Relaxed structures: AgTlVF6

Biaxial strain was applied to AgTlVF6 in the (111) plane. Positive strain is tensile. Indices refer to the conventional cell of the ordered crystal (F-43m). The atoms and the rest of the lattice relaxed, so that the only stress is the imposed one.

AgTlVF6 (F-43m), spin-polarized, relaxed in PBEsol (VASP):
{"group": "F-43m", "cell": {"a": 8.472}, "sites": [["Ag", "4d", 0.25, 0.25, 0.75], ["F", "24g", 0.0311, 0.25, 0.25], ["Tl", "4b", 0, 0, 0.5], ["V", "4c", 0.25, 0.25, 0.25]]}

AgTlVF6 (F-43m), -1.5% biaxial strain in the (111) plane, spin-polarized, relaxed in r2SCAN (VASP):
{"group": "R3m", "cell": {"a": 5.927, "c": 15.115}, "sites": [["Ag", "3a", 0, 0, 0.2499], ["F", "9b", 0.0388, 0.5194, 0.4874], ["F", "9b", 0.1854, 0.3708, 0.3458], ["Tl", "3a", 0, 0, 0.5014], ["V", "3a", 0, 0, 0.7492]]}

AgTlVF6 (F-43m), -1.5% biaxial strain in the (111) plane, spin-polarized, relaxed in PBEsol (VASP):
{"group": "R3m", "cell": {"a": 5.9, "c": 15.047}, "sites": [["Ag", "3a", 0, 0, 0.2499], ["F", "9b", 0.0378, 0.5189, 0.4877], ["F", "9b", 0.1849, 0.3697, 0.3455], ["Tl", "3a", 0, 0, 0.5014], ["V", "3a", 0, 0, 0.7491]]}

AgTlVF6 (F-43m), -3% biaxial strain in the (111) plane, spin-polarized, relaxed in r2SCAN (VASP):
{"group": "R3m", "cell": {"a": 5.837, "c": 15.477}, "sites": [["Ag", "3a", 0, 0, 0.75], ["F", "9b", 0.0324, 0.5162, 0.986], ["F", "9b", 0.1842, 0.3685, 0.8477], ["Tl", "3a", 0, 0, 0.4971], ["V", "3a", 0, 0, 0.2517]]}

AgTlVF6 (F-43m), -3% biaxial strain in the (111) plane, spin-polarized, relaxed in PBEsol (VASP):
{"group": "R3m", "cell": {"a": 5.81, "c": 15.402}, "sites": [["Ag", "3a", 0, 0, 0.2499], ["F", "9b", 0.034, 0.517, 0.4859], ["F", "9b", 0.1824, 0.3647, 0.3471], ["Tl", "3a", 0, 0, 0.5028], ["V", "3a", 0, 0, 0.7483]]}

AgTlVF6 (F-43m), -4.5% biaxial strain in the (111) plane, spin-polarized, relaxed in r2SCAN (VASP):
{"group": "R3m", "cell": {"a": 5.746, "c": 15.82}, "sites": [["Ag", "3a", 0, 0, 0.7499], ["F", "9b", 0.0274, 0.5137, 0.9847], ["F", "9b", 0.1822, 0.3644, 0.8494], ["Tl", "3a", 0, 0, 0.4956], ["V", "3a", 0, 0, 0.2524]]}

AgTlVF6 (F-43m), -4.5% biaxial strain in the (111) plane, spin-polarized, relaxed in PBEsol (VASP):
{"group": "R3m", "cell": {"a": 5.72, "c": 15.741}, "sites": [["Ag", "3a", 0, 0, 0.2499], ["F", "9b", 0.0301, 0.515, 0.4843], ["F", "9b", 0.18, 0.36, 0.3483], ["Tl", "3a", 0, 0, 0.5048], ["V", "3a", 0, 0, 0.7475]]}

AgTlVF6 (F-43m), -4.5% biaxial strain in the (111) plane, other dimensions held, spin-polarized, relaxed in r2SCAN (VASP):
{"group": "R3m", "cell": {"a": 5.746, "c": 14.739}, "sites": [["Ag", "3a", 0, 0, 0.7505], ["F", "9b", 0.03, 0.515, 0.9886], ["F", "9b", 0.1828, 0.3656, 0.8452], ["Tl", "3a", 0, 0, 0.4969], ["V", "3a", 0, 0, 0.2513]]}

AgTlVF6 (F-43m), -4.5% biaxial strain in the (111) plane, other dimensions held, spin-polarized, relaxed in PBEsol (VASP):
{"group": "R3m", "cell": {"a": 5.72, "c": 14.673}, "sites": [["Ag", "3a", 0, 0, 0.2494], ["F", "9b", 0.031, 0.5155, 0.4882], ["F", "9b", 0.1809, 0.3618, 0.3446], ["Tl", "3a", 0, 0, 0.5034], ["V", "3a", 0, 0, 0.7486]]}
